Relaxed structures: Au4Al with Zn on 3 of 16 Au sites

The cell and atoms relaxed within their starting symmetry. The learned potential PET-MAD chose the sites of any additives.

The crystal (Al4Au13Zn3), relaxed in r2SCAN:
20
Lattice="6.9676 0.024 -0.0025 0.0241 6.8239 -0.0171 -0.0025 -0.0168 6.9478" pbc="T T T"
Au 6.1 4.771 0.2
Au 0.61 0.307 0.566
Au 1.408 3.172 0.927
Al 5.676 2.143 1.091
Au 3.267 1.062 1.489
Au 3.762 4.379 2.086
Al 1.295 5.416 2.307
Au 5.628 6.729 2.579
Au 6.427 3.691 3.004
Zn 0.928 1.368 3.128
Zn 4.389 2.046 3.805
Au 3.002 6.496 3.942
Au 2.064 3.561 4.318
Al 4.885 4.834 4.693
Au 0.321 5.978 4.811
Au 6.708 2.292 5.482
Al 2.189 1.314 5.771
Au 4.745 0.237 6.11
Au 3.934 3.12 6.358
Zn 2.553 5.394 6.615
